Relaxed structures: R-3m Ba3P2O8(0001) on P-4m2 AlInP2(100) [zincblende (110)]

4 cells of Ba3P2O8(0001) on 5 of AlInP2(100), with [1-210] along [001]; the film is strained by +3.5% and +2.0% in the plane and −1.6% along its normal. The learned potential PET-MAD placed the film on the substrate, for up to three pairs of terminations. DFT then relaxed up to 6 Å on each side of the interface, with the rest of the substrate held and the rest of the film rigid, and the same atoms of each slab alone.

The interface (25 Al, 36 Ba, 25 In, 96 O and 74 P atoms), relaxed in r2SCAN+rVV10:
256
Lattice="0 5.688 0 -19.9981 0 0 0 0 53.76" pbc="T T F"
P -16.001 1.447 6.885
P -12.002 1.447 6.885
P -8.002 1.447 6.885
P -4.002 1.447 6.885
P -0.003 1.447 6.885
Al -18 2.474 7.559
Al -14.001 2.474 7.559
Al -10.001 2.474 7.559
Al -6.002 2.474 7.559
Al -2.002 2.474 7.559
In -15.997 0.021 9.01
In -11.997 0.021 9.01
In -7.998 0.021 9.01
In -3.998 0.021 9.01
In 0.002 0.021 9.01
P -17.998 4.163 9.177
P -13.998 4.163 9.177
P -9.999 4.163 9.177
P -5.999 4.163 9.177
P -2 4.163 9.177
P -15.997 1.526 11.097
P -11.998 1.526 11.097
P -7.998 1.526 11.097
P -3.999 1.526 11.097
P 0.001 1.526 11.097
Al -17.997 2.829 11.154
Al -13.997 2.829 11.154
Al -9.998 2.829 11.154
Al -5.998 2.829 11.154
Al -1.998 2.829 11.154
In -15.998 0 13.126
In -11.999 0 13.126
In -7.999 0 13.126
In -4 0 13.126
In 0 0 13.126
P -17.998 4.138 13.126
P -13.999 4.138 13.126
P -9.999 4.138 13.126
P -5.999 4.138 13.126
P -2 4.138 13.126
P -15.998 1.55 15.126
P -11.999 1.55 15.126
P -7.999 1.55 15.126
P -4 1.55 15.126
P 0 1.55 15.126
Al -17.998 2.844 15.126
Al -13.999 2.844 15.126
Al -9.999 2.844 15.126
Al -5.999 2.844 15.126
Al -2 2.844 15.126
In -15.998 0 17.125
In -11.999 0 17.125
In -7.999 0 17.125
In -4 0 17.125
In 0 0 17.125
P -17.998 4.138 17.125
P -13.999 4.138 17.125
P -9.999 4.138 17.125
P -5.999 4.138 17.125
P -2 4.138 17.125
P -15.998 1.55 19.125
P -11.999 1.55 19.125
P -7.999 1.55 19.125
P -4 1.55 19.125
P 0 1.55 19.125
Al -17.998 2.844 19.125
Al -13.999 2.844 19.125
Al -9.999 2.844 19.125
Al -5.999 2.844 19.125
Al -2 2.844 19.125
In -11.999 0.004 21.13
In -0.015 0.016 21.147
P -18.013 4.134 21.123
P -13.991 4.121 21.13
P -10.009 4.122 21.133
P -5.991 4.132 21.128
P -2.009 4.131 21.133
In -15.999 5.672 21.098
In -8.002 5.678 21.108
In -3.998 0.024 21.165
P -15.996 1.583 23.096
P -8.009 1.589 23.11
P -12.005 1.527 23.187
P -4.002 1.558 23.223
P -0.017 1.577 23.184
Al -18.012 2.87 23.161
Al -13.983 2.861 23.178
Al -10.027 2.863 23.184
Al -5.986 2.877 23.174
Al -2.02 2.9 23.195
In -15.954 5.327 24.628
In -8.061 5.338 24.656
In -12.02 5.29 24.819
In -19.959 5.378 24.849
In -4.05 5.414 24.987
P -17.956 3.98 25.234
P -6.06 3.983 25.248
P -14.027 3.928 25.284
P -10 3.943 25.284
P -2.001 4.043 25.255
Ba -1.889 2.403 28.218
Ba -11.896 2.482 28.182
O -4.3 0.72 28.34
Ba -6.961 5.148 28.288
Ba -16.897 5.154 28.276
O -14.35 0.799 28.527
O -19.307 1.104 28.5
O -9.332 1.123 28.524
O -12.132 5.285 28.511
O -17.114 2.347 28.688
O -7.137 2.358 28.712
O -19.294 3.629 28.671
O -9.311 3.642 28.733
O -4.252 3.907 28.665
O -14.28 3.971 28.717
O -2.095 5.226 28.661
P -18.594 2.33 29.14
P -3.585 5.236 29.084
P -13.569 5.285 29.112
P -8.614 2.333 29.18
Ba -15.207 2.307 30.63
Ba -5.207 2.273 30.612
Ba -10.293 5.322 30.63
Ba -0.221 5.277 30.628
O -3.706 5.45 30.611
O -18.682 2.215 30.68
O -8.683 2.192 30.715
O -11.908 2.437 30.672
O -1.932 2.438 30.693
O -16.888 5.201 30.715
O -6.899 5.211 30.71
O -13.495 5.411 30.651
P -11.917 2.426 32.217
P -1.921 2.414 32.233
P -16.905 5.204 32.257
P -6.911 5.2 32.251
O -1.192 1.137 32.727
O -11.194 1.154 32.731
O -13.39 2.427 32.714
O -3.39 2.416 32.739
O -11.188 3.696 32.73
O -1.183 3.683 32.741
O -6.174 3.923 32.736
O -18.379 5.201 32.742
O -8.385 5.194 32.738
O -16.175 0.788 32.759
O -6.176 0.78 32.761
O -16.171 3.931 32.753
Ba -18.585 2.387 33.264
Ba -8.586 2.387 33.264
Ba -13.585 5.231 33.264
Ba -3.586 5.231 33.264
Ba -15.261 2.387 34.96
Ba -5.262 2.387 34.96
Ba -10.261 5.231 34.96
Ba -0.262 5.231 34.96
O -17.661 0.813 35.492
O -7.662 0.813 35.492
O -12.653 1.117 35.488
O -2.654 1.117 35.488
O -10.455 2.38 35.504
O -0.456 2.38 35.504
O -12.661 3.657 35.492
O -2.662 3.657 35.492
O -17.653 3.962 35.488
O -7.654 3.962 35.488
O -15.455 5.224 35.504
O -5.455 5.224 35.504
P -11.927 2.388 36.01
P -1.928 2.388 36.01
P -16.926 5.231 36.01
P -6.927 5.231 36.01
Ba -18.589 2.387 37.541
O -15.233 2.381 37.536
O -11.938 2.388 37.546
Ba -8.59 2.387 37.541
O -5.234 2.381 37.536
O -1.939 2.388 37.546
O -16.937 5.232 37.546
Ba -13.59 5.231 37.541
O -10.234 5.225 37.536
O -6.938 5.232 37.546
Ba -3.591 5.231 37.541
O -0.235 5.225 37.536
P -15.248 2.384 39.072
P -5.249 2.384 39.072
P -10.249 5.228 39.072
P -0.25 5.228 39.072
O -19.52 0.809 39.594
O -9.521 0.809 39.594
O -14.516 1.114 39.593
O -4.517 1.114 39.593
O -16.721 2.395 39.576
O -6.722 2.395 39.576
O -14.521 3.653 39.594
O -4.522 3.653 39.594
O -19.515 3.958 39.593
O -9.516 3.958 39.593
O -11.721 5.239 39.576
O -1.722 5.239 39.576
Ba -11.919 2.387 40.123
Ba -1.92 2.387 40.123
Ba -16.918 5.231 40.123
Ba -6.919 5.231 40.123
Ba -18.594 2.387 41.819
Ba -8.595 2.387 41.819
Ba -13.594 5.231 41.819
Ba -3.595 5.231 41.819
O -15.986 1.117 42.347
O -5.987 1.117 42.347
O -10.987 3.962 42.347
O -0.988 3.962 42.347
O -10.995 0.813 42.351
O -0.996 0.813 42.351
O -13.788 2.38 42.363
O -3.789 2.38 42.363
O -15.994 3.657 42.351
O -5.995 3.657 42.351
O -18.788 5.224 42.363
O -8.789 5.224 42.363
P -15.259 2.387 42.857
P -5.261 2.387 42.857
P -10.26 5.231 42.857
P -0.261 5.231 42.857
O -18.558 2.375 44.372
O -15.269 2.386 44.4
O -8.559 2.375 44.372
O -5.27 2.386 44.4
O -13.558 5.219 44.372
O -10.27 5.23 44.4
O -3.559 5.219 44.372
O -0.271 5.23 44.4
Ba -11.93 2.392 44.451
Ba -1.931 2.392 44.451
Ba -16.929 5.236 44.451
Ba -6.93 5.236 44.451
P -18.583 2.386 45.916
P -8.584 2.386 45.916
P -13.584 5.23 45.916
P -3.585 5.23 45.916
O -12.867 0.809 46.447
O -2.868 0.809 46.447
O -10.05 2.384 46.424
O -0.051 2.384 46.424
O -17.867 3.653 46.447
O -7.868 3.653 46.447
O -15.049 5.228 46.424
O -5.05 5.228 46.424
O -17.86 1.128 46.458
O -7.861 1.128 46.458
O -12.86 3.972 46.458
O -2.861 3.972 46.458
Ba -15.257 2.386 46.858
Ba -5.258 2.386 46.858
Ba -10.257 5.23 46.858
Ba -0.258 5.23 46.858

The strained slab of R-3m Ba3P2O8(0001) alone (36 Ba, 96 O and 24 P atoms), relaxed in r2SCAN+rVV10:
156
Lattice="0 5.688 0 -19.9981 0 0 0 0 32" pbc="T T F"
Ba -11.92 2.404 6.69
Ba -1.921 2.406 6.69
Ba -16.92 5.248 6.69
Ba -6.92 5.248 6.69
O -14.312 0.821 7.068
O -4.313 0.822 7.066
O -19.308 1.141 7.06
O -9.31 1.141 7.064
O -17.126 2.406 7.115
O -7.127 2.405 7.114
O -19.312 3.666 7.07
O -9.312 3.666 7.067
O -14.309 3.985 7.063
O -4.31 3.986 7.065
O -12.126 5.25 7.114
O -2.127 5.25 7.114
P -18.596 2.402 7.611
P -8.596 2.404 7.611
P -13.595 5.247 7.611
P -3.596 5.248 7.611
Ba -15.234 2.407 9.089
O -11.917 2.402 9.142
Ba -5.236 2.405 9.09
O -1.918 2.401 9.142
O -16.916 5.244 9.142
Ba -10.235 5.25 9.089
O -6.917 5.247 9.142
Ba -0.237 5.254 9.09
O -18.637 2.394 9.154
O -8.638 2.401 9.154
O -13.637 5.243 9.154
O -3.638 5.247 9.154
P -11.919 2.404 10.687
P -1.92 2.404 10.687
P -16.918 5.247 10.687
P -6.919 5.248 10.687
O -16.186 0.83 11.189
O -6.187 0.831 11.19
O -11.186 1.133 11.19
O -1.187 1.133 11.191
O -13.389 2.403 11.185
O -3.39 2.404 11.185
O -11.186 3.675 11.19
O -1.188 3.676 11.189
O -16.185 3.976 11.191
O -6.186 3.977 11.19
O -18.389 5.247 11.185
O -8.39 5.247 11.185
Ba -18.59 2.404 11.72
Ba -8.591 2.404 11.72
Ba -13.59 5.248 11.72
Ba -3.591 5.248 11.72
Ba -15.266 2.405 13.416
Ba -5.267 2.405 13.416
Ba -10.266 5.248 13.416
Ba -0.267 5.248 13.416
O -17.666 0.831 13.948
O -7.667 0.831 13.948
O -12.659 1.135 13.944
O -2.659 1.135 13.944
O -12.667 3.675 13.948
O -2.668 3.675 13.948
O -17.658 3.979 13.944
O -7.659 3.979 13.944
O -10.46 2.397 13.96
O -0.461 2.397 13.96
O -15.46 5.241 13.96
O -5.461 5.241 13.96
P -11.932 2.405 14.466
P -1.933 2.405 14.466
P -16.932 5.249 14.466
P -6.933 5.249 14.466
Ba -18.595 2.404 15.997
O -15.239 2.398 15.992
O -11.943 2.406 16.002
Ba -8.596 2.404 15.997
O -5.24 2.398 15.992
O -1.944 2.406 16.002
O -16.943 5.25 16.002
Ba -13.595 5.248 15.997
O -10.239 5.242 15.992
O -6.944 5.25 16.002
Ba -3.596 5.248 15.997
O -0.24 5.242 15.992
P -15.254 2.401 17.528
P -5.255 2.401 17.528
P -10.254 5.245 17.528
P -0.255 5.245 17.528
O -19.526 0.827 18.05
O -9.527 0.827 18.05
O -14.521 1.132 18.049
O -4.522 1.132 18.049
O -16.726 2.412 18.032
O -6.727 2.412 18.032
O -14.526 3.671 18.05
O -4.527 3.671 18.05
O -19.52 3.976 18.049
O -9.521 3.976 18.049
O -11.726 5.256 18.032
O -1.727 5.256 18.032
Ba -11.924 2.404 18.579
Ba -1.925 2.404 18.579
Ba -16.923 5.248 18.579
Ba -6.924 5.248 18.579
Ba -18.599 2.405 20.276
Ba -8.6 2.405 20.276
Ba -13.599 5.248 20.276
Ba -3.6 5.248 20.276
O -11 0.831 20.807
O -1.001 0.831 20.807
O -15.992 1.135 20.803
O -5.992 1.135 20.803
O -13.793 2.397 20.819
O -3.794 2.397 20.819
O -16 3.675 20.807
O -6 3.675 20.807
O -10.992 3.979 20.803
O -0.993 3.979 20.803
O -18.793 5.241 20.819
O -8.794 5.241 20.819
P -15.265 2.405 21.313
P -5.266 2.405 21.313
P -10.265 5.249 21.313
P -0.266 5.249 21.313
O -18.563 2.392 22.828
O -8.564 2.392 22.828
O -13.563 5.236 22.828
O -3.564 5.236 22.828
O -15.274 2.404 22.857
Ba -11.935 2.41 22.907
O -5.276 2.404 22.857
Ba -1.936 2.41 22.907
O -10.275 5.248 22.857
O -0.276 5.248 22.857
Ba -16.934 5.254 22.907
Ba -6.935 5.254 22.907
P -18.588 2.404 24.372
P -8.589 2.404 24.372
P -13.589 5.248 24.372
P -3.59 5.248 24.372
O -12.872 0.826 24.903
O -2.873 0.826 24.903
O -17.865 1.145 24.914
O -7.866 1.145 24.914
O -10.055 2.402 24.88
O -0.056 2.402 24.88
O -17.872 3.67 24.903
O -7.873 3.67 24.903
O -12.865 3.989 24.914
O -2.866 3.989 24.914
O -15.055 5.246 24.88
O -5.056 5.246 24.88
Ba -15.262 2.404 25.314
Ba -5.263 2.404 25.314
Ba -10.262 5.247 25.314
Ba -0.263 5.247 25.314

The interface (25 Al, 36 Ba, 25 In, 96 O and 74 P atoms), relaxed in r2SCAN+rVV10:
256
Lattice="0 5.688 0 -19.9981 0 0 0 0 53.76" pbc="T T F"
P -18.003 3.938 6.82
P -14.004 3.938 6.82
P -10.004 3.938 6.82
P -6.004 3.938 6.82
P -2.005 3.938 6.82
In -16.004 5.266 7.402
In -12.005 5.266 7.402
In -8.005 5.266 7.402
In -4.005 5.266 7.402
In -0.006 5.266 7.402
Al -17.997 2.82 8.908
Al -13.998 2.82 8.908
Al -9.998 2.82 8.908
Al -5.999 2.82 8.908
Al -1.999 2.82 8.908
P -15.999 1.528 8.958
P -11.999 1.528 8.958
P -8 1.528 8.958
P -4 1.528 8.958
P 0 1.528 8.958
P -17.997 4.105 10.951
P -13.997 4.105 10.951
P -9.998 4.105 10.951
P -5.998 4.105 10.951
P -1.998 4.105 10.951
In -19.996 5.67 10.998
In -15.996 5.67 10.998
In -11.996 5.67 10.998
In -7.997 5.67 10.998
In -3.997 5.67 10.998
P -15.998 1.55 12.966
P -11.999 1.55 12.966
P -7.999 1.55 12.966
P -4 1.55 12.966
P 0 1.55 12.966
Al -17.998 2.844 12.966
Al -13.999 2.844 12.966
Al -9.999 2.844 12.966
Al -5.999 2.844 12.966
Al -2 2.844 12.966
In -15.998 0 14.966
In -11.999 0 14.966
In -7.999 0 14.966
In -4 0 14.966
In 0 0 14.966
P -17.998 4.138 14.966
P -13.999 4.138 14.966
P -9.999 4.138 14.966
P -5.999 4.138 14.966
P -2 4.138 14.966
P -15.998 1.55 16.966
P -11.999 1.55 16.966
P -7.999 1.55 16.966
P -4 1.55 16.966
P 0 1.55 16.966
Al -17.998 2.844 16.966
Al -13.999 2.844 16.966
Al -9.999 2.844 16.966
Al -5.999 2.844 16.966
Al -2 2.844 16.966
In -15.998 0 18.965
In -11.999 0 18.965
In -7.999 0 18.965
In -4 0 18.965
In 0 0 18.965
P -17.998 4.138 18.965
P -13.999 4.138 18.965
P -9.999 4.138 18.965
P -5.999 4.138 18.965
P -2 4.138 18.965
Al -18.004 2.829 20.947
Al -9.996 2.836 20.95
Al -5.998 2.825 20.929
P -15.998 1.521 21.005
P -11.995 1.524 21.002
P -8.001 1.521 21.002
P -3.997 1.52 21.002
P -0.006 1.522 21.003
Al -13.995 2.832 20.951
Al -2.003 2.837 20.95
P -18.02 4.154 22.94
P -9.995 4.157 22.949
P -5.994 4.166 22.897
P -13.981 4.152 22.952
P -2.008 4.152 22.954
In -11.989 0.036 23.098
In -7.994 0.02 23.095
In -3.999 0.028 23.101
In -0.017 0.032 23.1
In -16 5.682 23.073
Al -5.991 2.446 24.466
Al -18.025 2.473 24.572
Al -13.984 2.484 24.603
Al -9.961 2.477 24.587
Al -2.034 2.47 24.594
P -16.005 1.431 25.188
P -7.966 1.431 25.236
P -0.025 1.441 25.243
P -11.973 1.453 25.236
P -4.028 1.425 25.253
Ba -6.188 2.556 28.337
Ba -11.18 5.513 28.302
Ba -1.179 5.53 28.295
Ba -16.194 2.602 28.37
O -13.585 3.882 28.611
O -3.604 3.877 28.622
O -18.583 4.217 28.624
O -8.59 4.199 28.632
O -13.564 1.361 28.728
O -11.387 2.643 28.721
O -1.4 2.65 28.683
O -8.588 1.034 28.769
O -18.567 1.054 28.753
O -3.565 1.358 28.775
O -16.391 5.46 28.809
O -6.402 5.458 28.764
P -12.859 2.651 29.214
P -2.858 2.66 29.222
P -7.875 5.432 29.245
P -17.874 5.449 29.252
Ba -19.526 2.689 30.716
Ba -9.512 2.681 30.719
Ba -14.47 5.427 30.72
Ba -4.491 5.396 30.716
O -16.18 2.608 30.805
O -6.17 2.612 30.785
O -12.903 2.73 30.757
O -2.852 2.763 30.764
O -7.931 5.34 30.786
O -17.972 5.358 30.791
O -11.205 5.491 30.78
O -1.193 5.504 30.771
P -16.185 2.611 32.345
P -6.183 2.605 32.329
P -11.191 5.489 32.322
P -1.191 5.496 32.315
O -10.454 1.072 32.822
O -0.459 1.079 32.822
O -15.449 1.338 32.841
O -5.45 1.331 32.825
O -17.657 2.61 32.838
O -7.656 2.601 32.82
O -15.451 3.884 32.845
O -5.453 3.875 32.84
O -10.459 4.217 32.826
O -0.462 4.224 32.822
O -12.659 5.492 32.832
O -2.662 5.497 32.818
Ba -12.858 2.628 33.354
Ba -2.859 2.628 33.354
Ba -17.857 5.472 33.354
Ba -7.858 5.472 33.354
Ba -19.532 2.628 35.05
Ba -9.534 2.628 35.05
Ba -14.533 5.472 35.05
Ba -4.534 5.472 35.05
O -11.934 1.054 35.581
O -1.935 1.054 35.581
O -16.925 1.359 35.578
O -6.926 1.359 35.578
O -14.727 2.621 35.593
O -4.728 2.621 35.593
O -16.933 3.898 35.581
O -6.934 3.898 35.581
O -11.926 4.203 35.578
O -1.927 4.203 35.578
O -19.726 5.465 35.593
O -9.727 5.465 35.593
P -16.199 2.629 36.1
P -6.2 2.629 36.1
P -11.199 5.473 36.1
P -1.2 5.473 36.1
O -19.505 2.622 37.626
O -16.21 2.629 37.636
Ba -12.862 2.628 37.63
O -9.506 2.622 37.626
O -6.211 2.629 37.636
Ba -2.863 2.628 37.63
Ba -17.862 5.472 37.63
O -14.506 5.466 37.626
O -11.21 5.473 37.636
Ba -7.863 5.472 37.63
O -4.507 5.466 37.626
O -1.211 5.473 37.636
P -19.52 2.625 39.161
P -9.521 2.625 39.161
P -14.521 5.469 39.161
P -4.522 5.469 39.161
O -13.793 1.05 39.683
O -3.794 1.05 39.683
O -18.788 1.355 39.682
O -8.789 1.355 39.682
O -10.994 2.636 39.665
O -0.995 2.636 39.665
O -18.793 3.894 39.683
O -8.794 3.894 39.683
O -13.788 4.199 39.682
O -3.789 4.199 39.682
O -15.993 5.48 39.665
O -5.994 5.48 39.665
Ba -16.191 2.628 40.213
Ba -6.192 2.628 40.213
Ba -11.191 5.472 40.213
Ba -1.192 5.472 40.213
Ba -12.867 2.628 41.909
Ba -2.867 2.628 41.909
Ba -17.866 5.472 41.909
Ba -7.867 5.472 41.909
O -15.267 1.054 42.441
O -5.268 1.054 42.441
O -10.259 1.359 42.437
O -0.26 1.359 42.437
O -10.267 3.898 42.441
O -0.268 3.898 42.441
O -15.259 4.203 42.437
O -5.26 4.203 42.437
O -18.06 2.621 42.452
O -8.061 2.621 42.452
O -13.06 5.465 42.452
O -3.061 5.465 42.452
P -19.532 2.629 42.947
P -9.532 2.629 42.947
P -14.532 5.473 42.947
P -4.533 5.473 42.947
O -19.541 2.627 44.49
Ba -16.201 2.634 44.54
O -12.831 2.616 44.461
O -9.542 2.627 44.49
Ba -6.202 2.634 44.54
O -2.831 2.616 44.461
O -17.83 5.46 44.461
O -14.542 5.471 44.49
Ba -11.202 5.478 44.54
O -7.831 5.46 44.461
O -4.543 5.471 44.49
Ba -1.203 5.478 44.54
P -12.856 2.627 46.006
P -2.857 2.627 46.006
P -17.856 5.471 46.006
P -7.857 5.471 46.006
O -17.139 1.05 46.537
O -7.14 1.05 46.537
O -12.133 1.369 46.547
O -2.134 1.369 46.547
O -14.322 2.625 46.513
O -4.323 2.625 46.513
O -12.139 3.894 46.537
O -2.14 3.894 46.537
O -17.132 4.213 46.547
O -7.133 4.213 46.547
O -19.321 5.469 46.513
O -9.322 5.469 46.513
Ba -19.528 2.627 46.947
Ba -9.529 2.627 46.947
Ba -14.529 5.471 46.947
Ba -4.53 5.471 46.947
